Relaxed structures from a DFT study of a vacancy of Ga in InGaAs2 (P-4m2)

They can include metastable forms and reference structures, such as a clean host or a free molecule. Learned potentials proposed many of the starting structures, and made any amorphous part.

A periodic cell (As128Ga63In64, charge -1, net moment 2 μB), relaxed in DD-r2SCAN (8% exact exchange):
255
Lattice="-16.578 0 11.8196 16.578 0 11.8196 0 16.578 -11.8196" pbc="T T T"
In 0.007 16.575 -11.761
As 0.014 14.482 -10.2
Ga -2.069 14.515 -8.866
Ga 2.072 14.537 -8.766
As -2.06 16.576 -7.493
In 0.001 8.285 -5.903
In -4.141 12.433 -5.914
In 0.005 12.436 -5.906
In 4.138 12.436 -5.906
In -4.132 16.575 -5.913
In 8.275 16.575 -5.913
As 0.003 6.214 -4.303
As -4.145 10.361 -4.316
As -0.001 10.36 -4.312
As 4.145 10.36 -4.312
As -8.293 14.508 -4.307
As -4.145 14.505 -4.317
As 0.009 14.533 -4.349
As 4.134 14.533 -4.349
As 8.288 14.505 -4.317
Ga -6.217 10.361 -2.955
Ga -2.072 10.362 -2.953
Ga 2.072 10.359 -2.95
Ga 6.215 10.362 -2.953
Ga -6.214 14.504 -2.954
Ga -2.055 14.516 -2.977
Ga 2.072 14.506 -2.978
Ga 6.199 14.516 -2.977
Ga 10.357 14.504 -2.954
Ga -2.068 6.216 -2.941
Ga 2.072 6.211 -2.931
Ga -10.367 14.506 -2.941
As -2.073 8.293 -1.588
As 2.072 8.292 -1.584
As -6.215 12.432 -1.592
As -2.066 12.443 -1.605
As 2.072 12.439 -1.601
As 6.21 12.443 -1.605
In -4.15 4.146 0.006
In -4.147 8.289 0.003
In -0.002 8.288 0.012
In 4.146 8.288 0.012
In 8.29 8.289 0.003
In -12.432 12.435 0.012
In -8.288 12.434 0.003
In -4.136 12.437 -0.005
In 0.002 12.439 -0.004
In 4.142 12.438 -0.004
In 8.28 12.437 -0.005
In 12.431 12.434 0.004
In 0.007 4.148 0.059
In 4.136 4.148 0.059
In -12.442 16.575 0.059
As -4.172 2.072 1.595
As -0.045 2.072 1.632
As 4.188 2.072 1.632
As -8.298 6.212 1.59
As -4.151 6.219 1.598
As 0.014 6.24 1.62
As 4.13 6.24 1.62
As 8.294 6.219 1.598
As -12.435 10.35 1.595
As -8.292 10.357 1.595
As -4.142 10.365 1.595
As 0 10.372 1.595
As 4.143 10.372 1.595
As 8.286 10.365 1.595
As 12.436 10.357 1.595
As -12.448 14.482 1.62
As -8.284 14.504 1.598
As -4.137 14.51 1.59
As 0.002 14.514 1.59
As 4.141 14.514 1.59
As 8.28 14.51 1.59
As 12.427 14.504 1.598
Ga -2.099 2.072 2.967
Ga -6.225 6.213 2.953
Ga -2.069 6.207 2.954
Ga 6.213 6.207 2.954
Ga -10.365 10.361 2.959
Ga -6.217 10.361 2.954
Ga -2.069 10.361 2.959
Ga 2.072 10.377 2.96
Ga 6.213 10.361 2.959
Ga 10.361 10.361 2.954
Ga 14.509 10.361 2.959
Ga -10.366 14.515 2.954
Ga -6.21 14.509 2.953
Ga -2.066 14.509 2.955
Ga 2.072 14.516 2.956
Ga 6.21 14.509 2.955
Ga 10.353 14.509 2.953
Ga 2.072 6.185 3.053
As 2.072 0.165 4.072
As 2.072 3.979 4.072
As -6.219 4.144 4.321
As -2.06 4.147 4.327
As 6.203 4.147 4.327
As -10.365 8.284 4.318
As -6.22 8.287 4.316
As -2.07 8.288 4.316
As 2.072 8.319 4.32
As 6.213 8.288 4.316
As 10.363 8.287 4.316
As -14.506 12.403 4.32
As -10.365 12.434 4.316
As -6.215 12.435 4.316
As -2.07 12.438 4.318
As 6.213 12.438 4.318
As 10.358 12.435 4.316
As 14.508 12.434 4.316
As 2.072 12.45 4.319
As -10.375 16.576 4.326
In 0.126 0.001 5.803
In 4.017 0.001 5.803
In 0.127 4.142 5.803
In 4.017 4.142 5.803
In -8.292 0.001 5.916
In -12.436 4.141 5.923
In -8.292 4.143 5.916
In -4.132 4.147 5.906
In 8.275 4.147 5.906
In 12.435 4.143 5.916
In -12.436 8.285 5.917
In -8.292 8.287 5.913
In -4.142 8.289 5.906
In 0.005 8.286 5.914
In 4.138 8.286 5.914
In 8.285 8.289 5.906
In 12.436 8.287 5.913
In -8.293 12.434 5.906
In -4.142 12.436 5.913
In 0.001 12.437 5.917
In 4.142 12.437 5.917
In 8.286 12.436 5.913
As 0.018 2.072 7.435
As 4.125 2.072 7.435
As -12.439 2.072 7.523
As -8.294 2.072 7.515
As -4.142 2.072 7.498
As 8.285 2.072 7.498
As 12.437 2.072 7.515
As -12.438 6.214 7.516
As -8.293 6.214 7.512
As -4.145 6.218 7.503
As 0.009 6.188 7.47
As 4.134 6.188 7.47
As 8.288 6.218 7.503
As 12.436 6.214 7.512
As -8.289 10.361 7.504
As -4.145 10.361 7.504
As -0.001 10.362 7.507
As 4.145 10.362 7.507
As 8.289 10.361 7.504
As -4.142 14.508 7.512
As 0.003 14.508 7.516
As 4.14 14.508 7.516
Ga -2.04 2.072 8.82
Ga 2.072 2.072 8.815
Ga 6.183 2.072 8.82
Ga -2.055 6.206 8.842
Ga 2.072 6.216 8.841
Ga 6.199 6.206 8.842
Ga -14.506 2.072 8.901
Ga -10.367 2.072 8.885
Ga -6.21 2.072 8.863
Ga 10.354 2.072 8.863
Ga 14.511 2.072 8.885
Ga -10.367 6.216 8.878
Ga -6.214 6.218 8.866
Ga 10.357 6.218 8.866
Ga -6.217 10.361 8.864
Ga -2.072 10.36 8.866
Ga 2.072 10.363 8.869
Ga 6.215 10.36 8.866
Ga -2.068 14.506 8.878
Ga 2.072 14.511 8.888
As -10.37 0.001 10.248
As -6.213 0 10.226
As -2.062 0.009 10.205
As 2.072 0.005 10.202
As 6.206 0.009 10.205
As 10.356 0 10.226
As -10.37 4.144 10.248
As -6.213 4.144 10.226
As -2.062 4.135 10.205
As 2.072 4.139 10.202
As 6.205 4.135 10.205
As 10.356 4.144 10.226
As 14.513 4.144 10.248
As -10.362 8.293 10.231
As -6.215 8.29 10.227
As -2.066 8.279 10.215
As 2.072 8.283 10.218
As 6.21 8.279 10.215
As 10.359 8.29 10.227
As -6.219 12.432 10.228
As -2.073 12.429 10.231
As 2.072 12.43 10.236
As 6.216 12.429 10.231
As -14.506 4.146 10.261
As 2.072 16.576 10.26
In -8.285 -0.002 11.825
In -4.13 0.003 11.809
In 0.008 0.003 11.804
In 4.135 0.003 11.804
In 8.273 0.003 11.809
In 12.428 -0.002 11.825
In -8.285 4.146 11.825
In -4.13 4.141 11.809
In 0.008 4.142 11.804
In 4.135 4.142 11.804
In 8.273 4.141 11.808
In -4.136 8.286 11.815
In 0.002 8.284 11.815
In 4.142 8.284 11.816
In 8.279 8.286 11.815
In -0.002 12.435 11.832
As -8.263 2.072 13.415
As -4.13 2.072 13.41
As 0.005 2.072 13.407
As 4.139 2.072 13.407
As 8.274 2.072 13.41
As -4.136 6.212 13.41
As 0.002 6.208 13.409
As 4.141 6.208 13.409
As 0 10.35 13.414
Ga -10.335 2.072 14.787
Ga -6.198 2.072 14.779
Ga -2.061 2.072 14.775
Ga 2.072 2.072 14.775
Ga 6.205 2.072 14.775
Ga 10.341 2.072 14.779
Ga -6.21 6.213 14.772
Ga -2.066 6.213 14.774
Ga 2.072 6.206 14.775
Ga 6.209 6.213 14.774
Ga 2.072 10.345 14.78
As -6.215 0 16.14
As -2.068 0.002 16.141
As 2.072 0.006 16.142
As 6.212 0.002 16.14
As 10.359 0 16.14
As -6.215 4.144 16.14
As -2.068 4.142 16.14
As 2.072 4.138 16.142
As 6.211 4.142 16.14
As -2.07 8.284 16.138
As 2.072 8.272 16.139
In -4.143 0.001 17.735
In 0.001 0.003 17.742
In 4.142 0.003 17.742
In 0.001 4.141 17.742
As 0.005 2.072 19.343
As -2.065 0.001 22.067

A periodic cell (As128Ga63In64, charge -2, net moment 1 μB), relaxed in DD-r2SCAN (8% exact exchange):
255
Lattice="-16.578 0 11.8196 16.578 0 11.8196 0 16.578 -11.8196" pbc="T T T"
As -0.004 14.516 -10.246
Ga -2.056 14.513 -8.864
As 2.072 16.533 -7.549
In 0.002 8.275 -5.895
In -4.143 12.432 -5.912
In 0.001 12.436 -5.913
In 4.143 12.436 -5.913
As 0.008 6.207 -4.293
As -4.144 10.359 -4.315
As 0.001 10.36 -4.314
As 4.142 10.36 -4.314
As -8.29 14.506 -4.314
As -4.145 14.508 -4.321
As 0.003 14.527 -4.342
As 4.14 14.527 -4.342
As 8.288 14.508 -4.321
Ga -6.218 10.36 -2.954
Ga -2.071 10.354 -2.95
Ga 6.214 10.354 -2.95
Ga -6.213 14.507 -2.957
Ga -2.066 14.513 -2.969
Ga 2.072 14.514 -2.974
Ga 6.209 14.513 -2.969
Ga 10.357 14.507 -2.957
Ga -2.064 6.197 -2.929
Ga 2.072 6.179 -2.902
Ga 2.072 10.349 -2.945
Ga -10.362 14.518 -2.945
As -2.065 8.285 -1.586
As 2.072 8.281 -1.579
As -6.216 12.433 -1.593
As -2.068 12.438 -1.602
As 2.072 12.438 -1.604
As 6.211 12.438 -1.602
In -8.291 8.289 0
In -4.142 8.282 0.004
In 0.002 8.251 0.025
In 4.141 8.251 0.025
In 8.286 8.282 0.004
In -12.431 12.444 0.004
In -8.29 12.44 0.005
In -4.14 12.434 -0.002
In 0.002 12.428 -0.001
In 4.141 12.428 -0.001
In 8.284 12.434 -0.002
In 12.433 12.44 0.005
In -0.023 0.119 0.079
In 0.005 4.017 0.126
In 4.138 4.017 0.126
As -4.174 2.075 1.592
As -8.294 6.214 1.593
As -4.142 6.213 1.596
As 0.02 6.192 1.616
As 4.123 6.192 1.616
As 8.285 6.213 1.596
As -12.434 10.358 1.592
As -8.291 10.361 1.597
As -4.142 10.361 1.595
As 0.003 10.356 1.592
As 4.141 10.356 1.592
As 8.285 10.361 1.595
As 12.434 10.361 1.597
As -12.431 14.516 1.573
As -8.293 14.512 1.595
As -4.14 14.51 1.591
As 0.002 14.509 1.589
As 4.141 14.509 1.589
As 8.284 14.51 1.591
As 12.436 14.512 1.595
As 0.158 2.033 1.806
As 3.985 2.033 1.806
Ga -2.03 2.08 2.854
Ga -6.215 6.211 2.949
Ga -14.506 14.484 2.934
Ga -6.219 14.512 2.95
Ga 10.363 14.512 2.95
Ga -2.055 6.195 2.957
Ga 6.198 6.195 2.957
Ga -10.366 10.356 2.96
Ga -6.217 10.361 2.956
Ga -2.066 10.358 2.96
Ga 2.072 10.373 2.964
Ga 6.209 10.358 2.96
Ga 10.36 10.36 2.956
Ga 14.51 10.356 2.96
Ga -10.379 14.513 2.956
Ga -2.069 14.51 2.956
Ga 2.072 14.518 2.958
Ga 6.212 14.51 2.956
Ga 2.072 6.163 3.066
As 2.072 3.985 4.141
As -2.09 0.018 4.288
As -6.217 4.144 4.317
As -2.056 4.128 4.306
As 6.2 4.128 4.306
As -10.366 8.281 4.321
As -6.218 8.286 4.316
As -2.067 8.286 4.313
As 2.072 8.315 4.317
As 6.21 8.286 4.313
As 10.362 8.286 4.316
As -14.506 12.412 4.313
As -10.362 12.431 4.313
As -6.216 12.436 4.313
As -2.068 12.437 4.317
As 6.211 12.437 4.317
As 10.36 12.436 4.313
As 14.505 12.431 4.313
As 2.072 12.451 4.318
In 0.115 4.19 5.808
In 4.029 4.19 5.808
In -8.292 0.003 5.913
In -4.136 0.002 5.895
In 0.002 0.036 5.854
In 4.142 0.036 5.854
In -12.435 4.137 5.928
In -8.286 4.144 5.911
In -4.116 4.146 5.887
In 8.26 4.146 5.887
In 12.43 4.144 5.911
In -12.437 8.275 5.924
In -8.29 8.28 5.915
In -4.137 8.287 5.904
In 0.007 8.292 5.914
In 4.136 8.292 5.914
In 8.28 8.287 5.904
In 12.434 8.28 5.915
In -8.292 12.432 5.908
In -4.144 12.436 5.91
In 0.003 12.446 5.92
In 4.141 12.446 5.92
In 8.288 12.436 5.91
As -12.439 2.073 7.528
As -8.29 2.074 7.509
As -4.141 2.075 7.492
As 0.005 2.112 7.452
As 4.138 2.112 7.452
As 8.284 2.075 7.492
As 12.434 2.074 7.509
As -12.443 6.207 7.527
As -8.298 6.21 7.516
As -4.144 6.214 7.498
As -0.004 6.21 7.493
As 4.147 6.21 7.493
As 8.287 6.214 7.498
As 12.441 6.21 7.516
As -8.291 10.359 7.505
As -4.146 10.36 7.502
As -0.002 10.368 7.508
As 4.146 10.368 7.508
As 8.29 10.36 7.502
As -4.145 14.506 7.506
As 0.005 14.514 7.52
As 4.138 14.514 7.52
Ga -2.05 2.081 8.829
Ga 2.072 2.072 8.816
Ga 6.193 2.081 8.829
Ga 2.072 6.227 8.844
Ga -14.506 2.069 8.921
Ga -10.358 2.075 8.887
Ga -6.207 2.073 8.856
Ga 10.351 2.073 8.856
Ga 14.501 2.075 8.887
Ga -10.371 6.197 8.891
Ga -6.212 6.215 8.86
Ga -2.064 6.221 8.853
Ga 6.208 6.221 8.853
Ga 10.355 6.215 8.86
Ga -6.217 10.36 8.865
Ga -2.074 10.367 8.866
Ga 2.072 10.373 8.87
Ga 6.217 10.367 8.866
Ga -2.072 14.518 8.874
Ga 2.072 14.542 8.906
As -10.374 -0.001 10.236
As -6.214 0 10.221
As -2.066 0.01 10.209
As 2.072 0.008 10.206
As 6.21 0.009 10.209
As 10.357 0 10.221
As -6.215 4.145 10.222
As -2.069 4.145 10.213
As 2.072 4.143 10.202
As 6.213 4.145 10.213
As 10.358 4.145 10.222
As -10.369 8.285 10.234
As -6.219 8.288 10.226
As -2.075 8.291 10.223
As 2.072 8.293 10.223
As 6.218 8.291 10.223
As 10.362 8.288 10.226
As -6.218 12.433 10.226
As -2.076 12.436 10.226
As 2.072 12.44 10.231
As 6.219 12.436 10.226
As -14.506 4.124 10.301
As -10.395 4.135 10.264
As 14.539 4.135 10.264
In -8.292 0.01 11.815
In -4.136 0.004 11.809
In 0.004 0 11.806
In 4.139 0 11.806
In 8.28 0.004 11.809
In 12.435 0.01 11.815
In -8.293 4.139 11.815
In -4.138 4.143 11.811
In 0.006 4.143 11.803
In 4.137 4.143 11.803
In 8.282 4.143 11.811
In 12.436 4.139 11.815
In -4.144 8.289 11.819
In 0 8.288 11.816
In 4.143 8.288 11.816
In -0.004 12.444 11.824
In -12.412 0.119 11.899
As -8.261 2.075 13.412
As -4.127 2.073 13.41
As 0.006 2.073 13.406
As 4.137 2.073 13.406
As 8.271 2.073 13.41
As -4.141 6.214 13.412
As 0.002 6.211 13.409
As 4.142 6.211 13.409
As -0.001 10.358 13.412
Ga -10.405 2.08 14.673
Ga -6.203 2.075 14.766
Ga -2.061 2.073 14.773
Ga 2.072 2.074 14.775
Ga 6.205 2.073 14.773
Ga 10.347 2.075 14.766
Ga -6.22 6.211 14.769
Ga -2.069 6.21 14.775
Ga 2.072 6.207 14.775
Ga 6.212 6.21 14.775
Ga 2.072 10.344 14.774
As -10.344 0.018 16.108
As -6.21 0.003 16.134
As -2.065 0.002 16.14
As 2.072 0.008 16.143
As 6.209 0.002 16.14
As 10.353 0.003 16.134
As -6.217 4.144 16.137
As -2.067 4.142 16.142
As 2.072 4.141 16.144
As 6.211 4.142 16.142
As -2.069 8.281 16.141
As 2.072 8.275 16.142
In -8.298 0.002 17.715
In -4.143 0.003 17.732
In 0.001 0.009 17.747
In 4.142 0.009 17.747
In 0.001 4.137 17.747
As 0.004 2.073 19.348
As -2.061 -0.001 22.056
As 2.072 0.009 22.108

A periodic cell (As128Ga63In64, charge -3), relaxed in DD-r2SCAN (8% exact exchange):
255
Lattice="-16.578 0 11.8196 16.578 0 11.8196 0 16.578 -11.8196" pbc="T T T"
As 0.019 14.527 -10.214
Ga -2.048 14.531 -8.864
Ga 2.072 14.562 -8.76
In 0.12 16.56 -6.008
In 4.024 16.56 -6.008
In 0.002 8.277 -5.896
In -4.135 12.436 -5.914
In 0.01 12.437 -5.904
In 4.133 12.437 -5.904
As 0.005 6.209 -4.297
As -4.144 10.361 -4.316
As -0.001 10.357 -4.311
As 4.144 10.357 -4.311
As -8.288 14.506 -4.313
As -4.14 14.511 -4.322
As -0.001 14.524 -4.331
As 4.145 14.524 -4.331
As 8.283 14.511 -4.322
Ga -6.217 10.361 -2.955
Ga -6.207 14.508 -2.961
Ga -2.058 14.504 -2.967
Ga 2.072 14.498 -2.975
Ga 6.201 14.504 -2.967
Ga 10.351 14.508 -2.961
Ga -2.074 6.202 -2.942
Ga 2.072 6.177 -2.907
Ga 2.072 10.344 -2.943
Ga -2.071 10.351 -2.948
Ga 6.214 10.351 -2.948
Ga -10.36 14.52 -2.942
As -2.068 8.283 -1.587
As 2.072 8.278 -1.58
As -6.217 12.434 -1.593
As -2.072 12.432 -1.596
As 2.072 12.429 -1.596
As 6.216 12.432 -1.596
In -8.293 8.291 0.001
In -4.142 8.278 0.005
In 0.001 8.253 0.025
In 4.142 8.253 0.025
In 8.286 8.278 0.005
In -8.292 12.444 0.005
In -4.142 12.431 0.001
In 0.001 12.427 0.001
In 4.142 12.427 0.001
In 8.285 12.431 0.001
In 12.436 12.444 0.005
In -12.436 12.469 0.025
In -0.018 0.12 0.098
In -0.018 4.024 0.098
In 4.162 4.024 0.098
As -4.171 2.072 1.595
As -8.293 6.213 1.591
As -4.14 6.209 1.596
As 0.019 6.195 1.606
As 4.124 6.195 1.606
As 8.283 6.209 1.596
As -12.437 10.364 1.594
As -8.293 10.363 1.597
As -4.142 10.359 1.597
As 0.002 10.358 1.594
As 4.141 10.358 1.594
As 8.285 10.359 1.597
As 12.436 10.363 1.597
As -12.454 14.527 1.606
As -8.295 14.513 1.596
As -4.141 14.51 1.591
As 0.002 14.51 1.589
As 4.142 14.51 1.589
As 8.285 14.51 1.591
As 12.438 14.513 1.596
As 0.155 2.072 1.778
As 3.988 2.072 1.778
Ga -2.016 2.072 2.851
Ga -6.213 6.209 2.948
Ga -6.222 14.513 2.948
Ga 10.365 14.513 2.948
Ga -2.048 6.191 2.955
Ga 6.191 6.191 2.955
Ga -14.506 10.349 2.967
Ga -10.37 10.366 2.962
Ga -6.217 10.361 2.955
Ga -2.065 10.356 2.962
Ga 2.072 10.373 2.967
Ga 6.208 10.356 2.962
Ga 10.361 10.361 2.955
Ga 14.513 10.366 2.962
Ga -10.387 14.531 2.955
Ga -2.069 14.51 2.955
Ga 2.072 14.518 2.958
Ga 6.212 14.51 2.955
Ga 2.072 6.16 3.059
As 2.072 0.156 4.133
As 2.072 3.988 4.133
As -2.051 0.02 4.304
As -6.215 4.142 4.316
As -2.051 4.124 4.304
As 6.194 4.124 4.304
As -10.366 8.285 4.319
As -6.215 8.286 4.313
As -2.065 8.283 4.314
As 2.072 8.314 4.315
As 6.209 8.283 4.314
As 10.359 8.286 4.313
As -14.506 12.408 4.315
As -10.369 12.439 4.314
As -6.219 12.436 4.313
As -2.069 12.437 4.319
As 6.212 12.437 4.319
As 10.363 12.436 4.313
As 14.513 12.439 4.314
As 2.072 12.452 4.32
In 0.12 4.162 5.812
In 4.024 4.162 5.812
In -8.283 0.002 5.91
In -4.11 0.002 5.885
In 8.253 0.002 5.885
In -12.435 4.136 5.929
In -8.283 4.143 5.91
In -4.11 4.142 5.885
In 8.253 4.142 5.885
In 12.427 4.143 5.91
In -12.437 8.277 5.923
In -8.287 8.286 5.91
In -4.135 8.286 5.906
In 0.01 8.285 5.916
In 4.133 8.285 5.916
In 8.278 8.286 5.906
In 12.431 8.286 5.91
In -8.3 12.436 5.906
In -4.147 12.436 5.91
In 0.002 12.445 5.923
In 4.141 12.445 5.923
In 8.291 12.436 5.91
As 0.011 2.072 7.436
As 4.132 2.072 7.436
As -12.439 2.072 7.529
As -8.286 2.072 7.506
As -4.134 2.072 7.49
As 8.277 2.072 7.49
As 12.429 2.072 7.506
As -12.44 6.209 7.522
As -8.288 6.216 7.506
As -4.14 6.212 7.497
As -0.001 6.198 7.489
As 4.145 6.198 7.489
As 8.283 6.212 7.498
As 12.431 6.216 7.506
As -8.29 10.361 7.504
As -4.144 10.361 7.504
As -0.001 10.365 7.509
As 4.144 10.365 7.509
As 8.288 10.361 7.504
As -4.147 14.506 7.506
As 0.005 14.513 7.522
As 4.138 14.513 7.522
Ga -2.033 2.072 8.817
Ga 2.072 2.072 8.803
Ga 6.176 2.072 8.817
Ga 2.072 6.224 8.845
Ga -14.506 2.072 8.927
Ga -10.354 2.072 8.885
Ga -6.2 2.072 8.853
Ga 10.344 2.072 8.853
Ga 14.498 2.072 8.885
Ga -10.36 6.202 8.878
Ga -6.207 6.214 8.859
Ga -2.058 6.218 8.852
Ga 6.201 6.218 8.852
Ga 10.351 6.214 8.859
Ga -6.217 10.361 8.865
Ga -2.071 10.371 8.871
Ga 2.072 10.378 8.877
Ga 6.214 10.371 8.871
Ga -2.074 14.52 8.878
Ga 2.072 14.546 8.913
As -10.38 -0.001 10.241
As -6.213 0 10.221
As -2.065 0.005 10.208
As 2.072 0.004 10.201
As 6.209 0.006 10.208
As 10.357 0 10.221
As -10.38 4.145 10.241
As -6.213 4.144 10.221
As -2.065 4.139 10.208
As 2.072 4.14 10.201
As 6.209 4.139 10.208
As 10.357 4.144 10.221
As 14.523 4.145 10.241
As -10.367 8.283 10.232
As -6.217 8.288 10.226
As -2.072 8.29 10.224
As 2.072 8.293 10.224
As 6.216 8.29 10.224
As 10.361 8.288 10.226
As -6.217 12.434 10.226
As -2.068 12.439 10.232
As 2.072 12.444 10.24
As 6.211 12.439 10.232
As -14.506 4.133 10.294
In -8.294 0.011 11.814
In -4.133 0.003 11.807
In 0.007 0 11.801
In 4.136 0 11.801
In 8.277 0.003 11.807
In 12.437 0.01 11.814
In -8.294 4.134 11.814
In -4.133 4.142 11.807
In 0.007 4.144 11.801
In 4.136 4.144 11.801
In 8.277 4.142 11.807
In 12.437 4.134 11.814
In -4.142 8.291 11.82
In 0.001 8.295 11.82
In 4.142 8.295 11.82
In 0.001 12.469 11.845
In -12.416 0.12 11.918
As -8.264 2.072 13.415
As -4.127 2.072 13.409
As 0.006 2.072 13.405
As 4.137 2.072 13.405
As 8.27 2.072 13.41
As -4.141 6.213 13.411
As 0.002 6.212 13.409
As 4.142 6.212 13.409
As 0.002 10.364 13.414
Ga -10.418 2.072 14.671
Ga -6.205 2.072 14.762
Ga -2.061 2.072 14.772
Ga 2.072 2.072 14.775
Ga 6.204 2.072 14.772
Ga 10.348 2.072 14.763
Ga -6.222 6.209 14.768
Ga -2.069 6.213 14.775
Ga 2.072 6.204 14.778
Ga 6.212 6.213 14.775
As -10.384 0.02 16.124
As -6.22 0.002 16.136
As -2.068 0.002 16.141
As 2.072 0.007 16.144
As 6.211 0.002 16.141
As 10.363 0.002 16.136
As -6.22 4.142 16.136
As -2.068 4.142 16.141
As 2.072 4.137 16.144
As 6.211 4.142 16.141
As -2.069 8.285 16.139
As 2.072 8.27 16.14
In -4.151 0.002 17.729
In 0 0.008 17.748
In 4.143 0.008 17.748
In 0 4.136 17.748
As 0.004 2.072 19.348
As -2.055 -0.001 22.06
As 2.072 0.012 22.114
